Relaxed structures from a DFT study of Y on Si's site in Si3N4 (P63/m)

They can include metastable forms and reference structures, such as a clean host or a free molecule. Learned potentials proposed many of the starting structures, and made any amorphous part.

A periodic cell (N96Si71Y, charge -1), relaxed in DD-r2SCAN (24.8% exact exchange):
168
Lattice="0 -13.1054 0 11.3496 -6.5527 0 -3.7832 6.5527 11.5686" pbc="T T T"
N 9.007 -6.366 0.598
N 8.577 -15.279 0.731
Si 5.372 -14.62 0.726
Si 9.974 -14.261 0.725
N 5.179 -12.906 0.712
N 8.931 -11.163 0.718
N 1.369 -11.144 0.705
Si -0.211 -10.445 0.707
Si 7.363 -10.45 0.723
N 0.003 -8.737 0.711
N 4.807 -8.726 0.727
N 7.57 -8.741 0.715
Si 1.589 -8.074 0.743
Si 9.163 -8.082 0.686
Si 6.197 -7.706 0.722
N 5.152 -4.592 0.731
Si 3.579 -3.88 0.735
N 1.023 -2.175 0.706
N 3.789 -2.177 0.731
Si 2.41 -1.15 0.717
N 1.422 -6.36 0.772
Si 8.956 -5.448 2.048
N 10.337 -17.489 2.149
Si 5.138 -11.945 2.142
N 3.785 -10.901 2.139
N 9.978 -8.673 2.089
Si 0.227 -2.704 2.145
Si 7.773 -15.782 2.183
N 6.19 -15.069 2.179
N 2.371 -13.303 2.157
N 9.947 -13.31 2.161
Si 2.207 -11.583 2.15
Si 9.771 -11.598 2.162
N 6.553 -10.968 2.155
Si 4 -9.197 2.178
N 2.427 -8.502 2.186
N 6.146 -6.771 2.164
Si 1.387 -5.414 2.198
Si 5.973 -5.056 2.18
N 0.014 -4.403 2.181
N 2.74 -4.353 2.166
N 7.571 -4.393 2.165
N 8.922 -6.577 3.235
Si 9.136 -8.184 3.516
N 8.564 -15.236 3.614
Si 5.333 -14.573 3.6
Si 9.976 -14.252 3.608
N 5.113 -12.872 3.58
N 8.933 -11.166 3.612
N 1.402 -11.118 3.585
Si 7.34 -10.501 3.612
Si -0.175 -10.414 3.6
N 7.54 -8.812 3.615
N 0.015 -8.699 3.566
N 4.8 -8.698 3.629
Si 1.591 -8.049 3.626
Si 6.225 -7.708 3.613
N 1.428 -6.334 3.645
N 5.058 -4.648 3.592
Si 3.534 -3.869 3.614
N 0.988 -2.154 3.605
N 3.76 -2.166 3.614
Si 2.382 -1.132 3.611
Si 5.119 -11.961 5.044
Si 2.183 -11.568 5.06
N 6.547 -11.009 5.052
N 3.773 -10.902 5.055
Si 3.99 -9.2 5.066
N 2.412 -8.506 5.072
N -1.384 -6.76 5.059
N 6.265 -6.724 5.063
Y 8.821 -5.555 5.061
Si 1.366 -5.382 5.077
Si -1.583 -5.052 5.058
Si 5.876 -4.995 5.066
N -0.014 -4.353 5.065
N 2.735 -4.34 5.071
N 7.272 -4.133 5.067
Si 0.18 -2.637 5.061
Si 7.696 -2.549 5.057
N -1.405 -1.937 5.059
N 6.17 -1.759 5.051
N 2.345 -0.188 5.06
N -0.844 2.28 5.06
N 8.565 -15.236 6.5
N 5.112 -12.873 6.507
N 8.933 -11.166 6.502
N 1.403 -11.118 6.534
Si 7.341 -10.499 6.492
Si -0.175 -10.414 6.519
N 7.541 -8.811 6.496
N 4.799 -8.695 6.503
Si 1.591 -8.049 6.519
Si -1.373 -7.7 6.511
Si 6.225 -7.707 6.513
N 1.427 -6.334 6.511
N 5.056 -4.65 6.541
Si 3.533 -3.871 6.527
N 0.989 -2.156 6.516
N 3.759 -2.167 6.511
Si 5.332 -1.469 6.502
Si 2.382 -1.132 6.51
N 0.015 -8.7 6.561
Si 9.136 -8.183 6.602
N 8.919 -6.577 6.888
Si 5.14 -11.942 7.938
N 6.553 -10.962 7.946
Si 7.772 -2.678 7.929
N 6.188 -1.97 7.921
N 3.786 -10.897 7.968
Si 4 -9.194 7.955
N 2.426 -8.497 7.962
N -1.401 -6.758 7.958
N 6.146 -6.771 7.962
Si 1.385 -5.418 7.964
Si 5.972 -5.057 7.952
Si -1.579 -5.046 7.952
N 0.014 -4.404 7.951
N 2.74 -4.359 7.977
N 7.57 -4.394 7.964
Si 0.228 -2.705 7.976
N -1.369 -2.119 8.027
N 2.371 -0.197 7.963
Si 2.209 1.524 7.969
N -1.012 2.168 7.971
Si -2.394 1.105 8.076
Si 7.365 -10.441 9.381
N 0.003 -8.738 9.418
N 4.804 -8.72 9.407
N 7.574 -8.736 9.391
Si 1.586 -8.074 9.408
Si -1.377 -7.71 9.394
Si 6.198 -7.706 9.404
N 1.416 -6.359 9.405
N -2.419 -4.608 9.393
N 5.149 -4.6 9.404
Si 3.575 -3.888 9.408
N 1.024 -2.177 9.413
N 3.786 -2.182 9.398
Si -2.184 -1.527 9.43
Si 5.371 -1.518 9.372
Si 2.41 -1.149 9.403
N 5.181 0.198 9.353
N 1.373 1.968 9.415
Si -0.21 2.66 9.412
N -2.771 4.376 9.381
N -2.339 0.189 9.526
Si 5.171 -11.955 10.778
N 3.789 -10.927 10.836
N 6.554 -10.926 10.817
Si 3.999 -9.221 10.85
N -1.405 -6.764 10.839
N 6.165 -6.765 10.849
Si 1.379 -5.409 10.84
Si -1.584 -5.047 10.835
Si 5.987 -5.05 10.846
N 0.004 -4.38 10.834
N 2.77 -4.389 10.849
Si 7.78 -2.673 10.829
N 6.202 -1.985 10.804
N 2.378 -0.206 10.848
N 2.421 -8.521 10.852
N 7.573 -4.38 10.867
Si 0.215 -2.673 10.857
N -1.363 -1.987 10.879
Si -2.391 1.149 10.918
Si 2.203 1.511 10.855
N -1.01 2.18 10.869

A periodic cell (N96Si71Y, charge +1, net moment 2 μB), relaxed in r2SCAN:
168
Lattice="0 -13.173 0 11.4081 -6.5865 0 -3.8027 6.5865 11.6245" pbc="T T T"
N 8.627 -15.414 0.731
Si 5.417 -14.688 0.719
N 5.226 -12.963 0.726
N 1.374 -11.188 0.735
N 9.018 -11.059 0.679
Si -0.222 -10.491 0.743
Si 7.407 -10.479 0.705
N 4.826 -8.787 0.725
N 7.587 -8.768 0.74
Si 1.586 -8.084 0.74
Si 9.195 -8.126 0.715
Si 6.208 -7.741 0.722
N 1.406 -6.366 0.731
N 9.013 -6.405 0.71
N 5.171 -4.615 0.721
Si 3.595 -3.905 0.718
N 1.029 -2.157 0.721
N 3.824 -2.19 0.728
Si 2.439 -1.153 0.716
Si 9.958 -14.286 0.791
N -0.019 -8.755 0.849
N 9.776 -13.246 2.086
Si 9.859 -11.574 2.117
N 7.576 -4.483 2.139
N 10.373 -17.635 2.17
Si 7.845 -15.974 2.185
N 6.288 -15.105 2.188
N 2.426 -13.377 2.176
Si 5.187 -12.018 2.17
Si 2.214 -11.662 2.17
N 6.646 -11.055 2.192
N 3.807 -10.984 2.194
Si 4.027 -9.269 2.177
N 10.035 -8.554 2.178
N 2.463 -8.521 2.181
N 6.14 -6.812 2.182
Si 8.968 -5.484 2.165
Si 1.383 -5.409 2.173
Si 5.98 -5.099 2.171
N 2.792 -4.404 2.174
N 0.034 -4.347 2.182
Si 0.225 -2.637 2.176
N 8.598 -15.546 3.63
Si 5.372 -14.748 3.63
Y 8.135 -13.39 3.633
N 5.307 -12.986 3.632
N 1.356 -11.254 3.634
N 9.002 -11.138 3.633
Si -0.264 -10.619 3.634
Si 7.404 -10.421 3.634
N 0.173 -8.925 3.633
N 4.843 -8.807 3.634
N 7.604 -8.742 3.636
Si 9.214 -8.104 3.635
Si 1.683 -8.03 3.634
Si 6.202 -7.736 3.634
N 1.412 -6.352 3.633
N 9.015 -6.397 3.634
N 5.177 -4.607 3.631
Si 3.586 -3.923 3.631
N 3.793 -2.203 3.63
N 1.016 -2.133 3.635
Si 2.424 -1.143 3.633
Si 5.187 -12.018 5.094
Si 2.214 -11.661 5.099
N 6.646 -11.054 5.077
N 3.807 -10.984 5.072
Si 4.027 -9.269 5.09
N 2.463 -8.521 5.087
N 6.141 -6.814 5.087
Si 8.969 -5.484 5.102
Si 1.383 -5.408 5.093
Si 5.981 -5.1 5.092
Si -1.549 -4.988 5.15
N 7.576 -4.484 5.123
N 2.792 -4.404 5.087
N 0.034 -4.347 5.089
Si 7.846 -2.802 5.077
Si 0.225 -2.636 5.093
N -1.374 -1.968 5.092
N 6.29 -1.931 5.071
N 2.425 -0.203 5.09
N -1.035 2.124 5.098
N -1.631 -6.659 5.178
N -0.018 -8.755 6.418
N 8.631 -15.414 6.529
N 5.226 -12.962 6.538
N 1.373 -11.186 6.534
Si -0.223 -10.49 6.525
N 4.826 -8.789 6.542
N 7.587 -8.769 6.535
Si 1.587 -8.083 6.529
Si -1.449 -7.699 6.472
Si 6.206 -7.742 6.548
N 1.405 -6.366 6.536
N 5.172 -4.616 6.54
Si 3.596 -3.905 6.543
N 1.026 -2.154 6.549
N 3.825 -2.19 6.528
Si 5.419 -1.515 6.54
Si 2.439 -1.152 6.549
N 9.018 -11.06 6.588
Si 7.407 -10.479 6.564
Si 9.193 -8.125 6.555
N 9.015 -6.405 6.558
Si 5.185 -12.013 7.997
N 3.797 -10.981 7.981
N 6.588 -10.994 7.999
Si 4.003 -9.267 7.993
N 2.416 -8.556 7.977
N -1.433 -6.794 7.985
N 6.181 -6.798 7.995
Si 1.383 -5.421 7.995
Si -1.59 -5.062 8.004
Si 6.013 -5.072 7.992
N 0.005 -4.387 8.002
N 2.782 -4.398 7.99
N 7.605 -4.403 8.001
Si 0.21 -2.67 7.999
Si 7.825 -2.689 7.99
N -1.374 -1.967 8.009
N 6.243 -1.968 7.988
N 2.401 -0.201 7.996
Si -2.419 1.151 7.996
Si 2.206 1.521 7.994
N -1.018 2.185 7.982
N 0 -8.775 9.412
N 4.815 -8.773 9.439
Si 1.593 -8.101 9.438
Si -1.39 -7.736 9.429
N 1.416 -6.377 9.443
N 5.178 -4.612 9.434
Si 3.598 -3.908 9.441
N 3.806 -2.19 9.446
Si 5.402 -1.518 9.441
Si 2.42 -1.154 9.449
N 5.219 0.208 9.441
N 1.371 1.974 9.442
Si -0.212 2.68 9.437
N -2.779 4.403 9.443
Si 7.397 -10.497 9.458
N 7.601 -8.777 9.478
Si 6.208 -7.74 9.458
N -2.429 -4.614 9.459
N 1.014 -2.172 9.453
Si -2.212 -1.514 9.457
N -2.384 0.209 9.452
Si 5.185 -12.022 10.896
N 3.799 -10.99 10.884
N 6.586 -10.989 10.911
Si 4.017 -9.276 10.896
N 2.434 -8.557 10.89
N -1.398 -6.791 10.894
N 6.168 -6.797 10.902
Si 1.383 -5.426 10.891
Si -1.595 -5.069 10.902
Si 6.016 -5.062 10.887
N -0.003 -4.393 10.907
N 2.785 -4.408 10.896
N 7.61 -4.389 10.897
Si 0.201 -2.678 10.899
Si 7.82 -2.672 10.894
N -1.388 -1.971 10.917
N 6.238 -1.964 10.889
N 2.379 -0.205 10.901
Si -2.42 1.165 10.896
Si 2.208 1.519 10.893
N -1.019 2.19 10.893

A periodic cell (N96Si71Y, net moment 1 μB), relaxed in r2SCAN:
168
Lattice="0 -13.173 0 11.4081 -6.5865 0 -3.8027 6.5865 11.6245" pbc="T T T"
N 9.049 -6.396 0.61
N 8.62 -15.361 0.741
Si 5.397 -14.691 0.727
Si 10.027 -14.336 0.731
N 5.205 -12.971 0.715
N 1.376 -11.201 0.709
N 8.98 -11.218 0.718
Si -0.209 -10.498 0.709
Si 7.401 -10.505 0.725
N 0.003 -8.782 0.715
N 4.831 -8.77 0.732
N 7.609 -8.787 0.72
Si 1.597 -8.116 0.745
Si 9.209 -8.126 0.69
Si 6.228 -7.75 0.723
N 5.185 -4.614 0.742
Si 3.599 -3.899 0.739
N 1.03 -2.191 0.706
N 3.808 -2.188 0.737
Si 2.421 -1.155 0.719
N 1.428 -6.392 0.771
N 10.031 -8.719 2.097
Si 9.02 -5.483 2.068
N 10.39 -17.577 2.161
Si 7.808 -15.846 2.196
N 6.218 -15.145 2.191
N 2.38 -13.371 2.166
N 9.995 -13.378 2.173
Si 5.164 -12.004 2.151
Si 9.822 -11.656 2.17
Si 2.217 -11.642 2.161
N 3.803 -10.956 2.152
N 6.589 -11.026 2.164
Si 4.019 -9.245 2.187
N 2.44 -8.545 2.196
N 6.18 -6.807 2.178
Si 1.395 -5.446 2.206
Si 5.997 -5.092 2.192
N 0.016 -4.427 2.181
N 2.762 -4.383 2.179
Si 0.23 -2.719 2.152
N 7.612 -4.415 2.257
N 8.981 -6.618 3.26
Si 9.188 -8.239 3.534
N 8.606 -15.306 3.636
Si 5.35 -14.64 3.612
Si 10.039 -14.318 3.626
N 5.139 -12.935 3.598
N 1.407 -11.177 3.605
N 8.981 -11.221 3.628
Si 7.378 -10.56 3.629
Si -0.174 -10.468 3.62
N 7.58 -8.859 3.633
N 0.015 -8.746 3.586
N 4.824 -8.741 3.648
Si 1.602 -8.091 3.642
Si 6.256 -7.76 3.626
N 5.09 -4.659 3.615
Si 3.542 -3.879 3.632
N 0.995 -2.169 3.62
N 3.776 -2.173 3.634
Si 2.387 -1.133 3.627
N 1.434 -6.369 3.661
Si 7.738 -15.664 5.083
Si 5.144 -12.018 5.07
Si 2.195 -11.627 5.085
N 6.582 -11.067 5.076
N 3.791 -10.957 5.083
Si 4.009 -9.248 5.091
N 2.425 -8.55 5.096
N -1.392 -6.792 5.084
N 6.299 -6.76 5.089
Y 8.886 -5.605 5.085
Si 1.372 -5.414 5.1
Si -1.59 -5.073 5.081
Si 5.858 -5.061 5.093
N -0.012 -4.377 5.086
N 2.752 -4.368 5.095
N 7.297 -4.141 5.094
Si 0.185 -2.654 5.084
N -1.409 -1.951 5.083
N 6.19 -1.768 5.076
N 2.353 -0.187 5.084
N -0.859 2.293 5.086
N 8.607 -15.306 6.528
N 5.138 -12.935 6.54
N 8.98 -11.222 6.533
Si 7.379 -10.558 6.524
N 7.581 -8.857 6.526
N 4.823 -8.739 6.536
Si -1.368 -7.732 6.542
N 1.434 -6.369 6.541
N 0.995 -2.17 6.548
N 3.774 -2.174 6.542
Si 5.349 -1.468 6.54
Si 2.386 -1.133 6.541
N 1.408 -11.176 6.566
Si -0.173 -10.469 6.55
N 0.015 -8.747 6.591
Si 9.188 -8.237 6.632
Si 1.602 -8.091 6.55
Si 6.257 -7.759 6.551
N 5.086 -4.662 6.569
Si 3.54 -3.881 6.558
N 8.979 -6.617 6.911
N 7.611 -4.416 7.919
Si 5.167 -12 7.98
N 3.804 -10.953 8.017
N 6.587 -11.019 7.985
Si 4.019 -9.241 7.997
N 2.439 -8.541 8.001
N -1.411 -6.793 7.995
N 6.179 -6.808 8
Si 1.391 -5.449 8.002
Si -1.587 -5.07 7.992
Si 5.994 -5.093 7.99
N 0.015 -4.428 7.988
N 2.759 -4.388 8.013
Si 0.231 -2.721 8.015
Si 7.807 -2.673 7.966
N 6.216 -1.976 7.959
N 2.38 -0.196 8.002
Si 2.22 1.532 8.009
N -1.016 2.181 8.009
N -1.375 -2.132 8.067
Si -2.387 1.102 8.105
Si 7.404 -10.498 9.427
N 7.612 -8.781 9.436
Si -1.382 -7.749 9.438
N 1.424 -6.392 9.45
N -2.431 -4.633 9.439
N 5.182 -4.62 9.443
N 3.805 -2.192 9.442
Si 5.395 -1.521 9.422
Si 2.42 -1.155 9.448
N 5.205 0.202 9.403
N -2.786 4.393 9.42
N 0.003 -8.783 9.463
N 4.827 -8.766 9.456
Si 1.595 -8.114 9.453
Si 6.23 -7.75 9.454
Si 3.593 -3.906 9.453
N 1.031 -2.19 9.459
Si -2.196 -1.538 9.475
N 1.382 1.979 9.464
Si -0.207 2.674 9.46
N -2.357 0.191 9.563
Si 5.201 -12.016 10.836
N 3.809 -10.983 10.919
N 6.588 -10.982 10.871
Si 4.017 -9.265 10.906
N 2.433 -8.564 10.906
N -1.416 -6.8 10.889
N 6.193 -6.801 10.903
Si 1.386 -5.436 10.891
Si -1.592 -5.073 10.887
Si 6.017 -5.079 10.897
N 0.004 -4.403 10.887
N 2.788 -4.415 10.899
N 7.613 -4.403 10.887
Si 0.215 -2.687 10.91
Si 7.819 -2.684 10.879
N -1.369 -1.994 10.93
N 6.236 -1.99 10.857
N 2.39 -0.207 10.901
Si 2.214 1.516 10.91
N -1.01 2.188 10.923
Si -2.399 1.154 10.965

A periodic cell (N96Si71Y, charge -1), relaxed in r2SCAN:
168
Lattice="0 -13.173 0 11.4081 -6.5865 0 -3.8027 6.5865 11.6245" pbc="T T T"
N 9.054 -6.398 0.602
N 8.621 -15.357 0.734
Si 5.4 -14.695 0.729
Si 10.025 -14.335 0.729
N 5.206 -12.972 0.715
N 1.376 -11.201 0.709
N 8.977 -11.221 0.721
Si -0.212 -10.499 0.71
Si 7.4 -10.504 0.726
N 0.003 -8.783 0.714
N 4.832 -8.77 0.731
N 7.609 -8.786 0.719
Si 1.597 -8.116 0.747
Si 9.21 -8.124 0.689
Si 6.229 -7.746 0.726
N 5.178 -4.617 0.735
Si 3.597 -3.901 0.739
N 1.028 -2.185 0.71
N 3.809 -2.188 0.735
Si 2.422 -1.156 0.72
N 1.43 -6.393 0.775
N 3.804 -10.957 2.149
N 10.03 -8.716 2.099
Si 9.002 -5.476 2.06
N 10.391 -17.58 2.159
Si 7.813 -15.863 2.193
N 6.223 -15.146 2.189
N 2.383 -13.371 2.167
N 9.998 -13.378 2.171
Si 5.165 -12.007 2.153
Si 9.821 -11.658 2.173
Si 2.218 -11.643 2.161
N 6.587 -11.026 2.166
Si 4.021 -9.245 2.188
N 2.44 -8.546 2.197
N 6.177 -6.806 2.175
Si 1.394 -5.442 2.208
Si 6.004 -5.082 2.191
N 0.014 -4.425 2.192
N 2.754 -4.376 2.176
N 7.61 -4.416 2.176
Si 0.228 -2.717 2.155
N 8.967 -6.61 3.253
Si 9.183 -8.224 3.533
N 8.609 -15.315 3.632
Si 5.361 -14.649 3.617
Si 10.027 -14.326 3.625
N 5.14 -12.939 3.597
N 1.409 -11.176 3.603
N 8.978 -11.224 3.629
Si 7.378 -10.555 3.63
Si -0.176 -10.468 3.618
N 7.579 -8.857 3.632
N 0.015 -8.744 3.583
N 4.825 -8.742 3.646
Si 1.599 -8.09 3.643
Si 6.256 -7.748 3.631
N 5.083 -4.673 3.609
Si 3.553 -3.889 3.631
N 0.993 -2.165 3.622
N 3.78 -2.177 3.632
Si 2.394 -1.138 3.628
N 1.436 -6.367 3.663
Si 5.146 -12.022 5.069
Si 2.195 -11.628 5.084
N 6.581 -11.066 5.076
N 3.792 -10.959 5.08
Si 4.011 -9.248 5.09
N 2.425 -8.55 5.097
N -1.392 -6.795 5.084
N 6.296 -6.759 5.087
Y 8.868 -5.581 5.086
Si 1.374 -5.41 5.101
Si -1.591 -5.078 5.082
Si 5.907 -5.022 5.091
N -0.014 -4.376 5.09
N 2.749 -4.363 5.095
N 7.31 -4.155 5.091
Si 0.181 -2.651 5.085
Si 7.736 -2.564 5.082
N -1.411 -1.946 5.084
N 6.202 -1.769 5.075
N 2.357 -0.189 5.085
N -0.848 2.291 5.084
N 8.609 -15.314 6.531
N 5.139 -12.94 6.538
N 8.978 -11.224 6.533
Si 7.379 -10.553 6.523
N 7.58 -8.855 6.527
N 4.824 -8.74 6.534
Si -1.38 -7.74 6.543
Si 6.257 -7.747 6.544
N 1.435 -6.367 6.542
N 0.994 -2.166 6.548
N 3.779 -2.178 6.543
Si 5.36 -1.477 6.533
Si 2.394 -1.138 6.541
N 1.41 -11.176 6.566
Si -0.176 -10.469 6.551
N 0.015 -8.746 6.593
Si 9.183 -8.223 6.633
Si 1.599 -8.09 6.551
N 5.082 -4.674 6.572
Si 3.552 -3.891 6.558
N 8.965 -6.61 6.919
Si 5.167 -12.003 7.976
N 3.806 -10.954 8.007
N 6.587 -11.019 7.985
Si 4.021 -9.241 7.994
N 2.439 -8.541 8.001
N -1.409 -6.792 7.997
N 6.177 -6.806 8.001
Si 1.392 -5.446 8.002
Si -1.588 -5.072 7.991
Si 6.002 -5.083 7.991
N 0.013 -4.427 7.99
N 2.754 -4.382 8.016
N 7.609 -4.416 8.002
Si 0.229 -2.719 8.015
Si 7.812 -2.692 7.968
N 6.22 -1.979 7.959
N 2.382 -0.197 8.002
Si 2.22 1.531 8.008
N -1.017 2.178 8.009
N -1.376 -2.128 8.066
Si -2.407 1.11 8.113
Si 7.403 -10.496 9.426
N 7.613 -8.781 9.436
Si -1.384 -7.75 9.439
Si 6.23 -7.746 9.449
N -2.432 -4.633 9.439
N 5.175 -4.624 9.449
N 3.805 -2.193 9.444
Si 5.399 -1.525 9.417
Si 2.422 -1.155 9.449
N 5.208 0.198 9.398
N -2.785 4.399 9.427
N 0.003 -8.783 9.463
N 4.829 -8.764 9.453
Si 1.595 -8.115 9.453
N 1.424 -6.392 9.45
Si 3.593 -3.908 9.454
N 1.029 -2.187 9.459
Si -2.195 -1.535 9.476
N 1.38 1.977 9.461
Si -0.211 2.673 9.457
N -2.351 0.19 9.571
Si 5.198 -12.017 10.83
N 3.809 -10.984 10.889
N 6.588 -10.983 10.869
Si 4.019 -9.268 10.902
N 2.434 -8.564 10.904
N -1.413 -6.798 10.891
N 6.197 -6.799 10.901
Si 1.386 -5.437 10.893
Si -1.592 -5.073 10.887
Si 6.017 -5.076 10.899
N 0.004 -4.403 10.887
N 2.785 -4.412 10.901
N 7.612 -4.402 10.919
Si 0.216 -2.687 10.91
Si 7.821 -2.686 10.881
N -1.369 -1.997 10.932
N 6.235 -1.994 10.856
N 2.39 -0.206 10.901
Si 2.214 1.519 10.908
N -1.015 2.191 10.922
Si -2.403 1.155 10.97
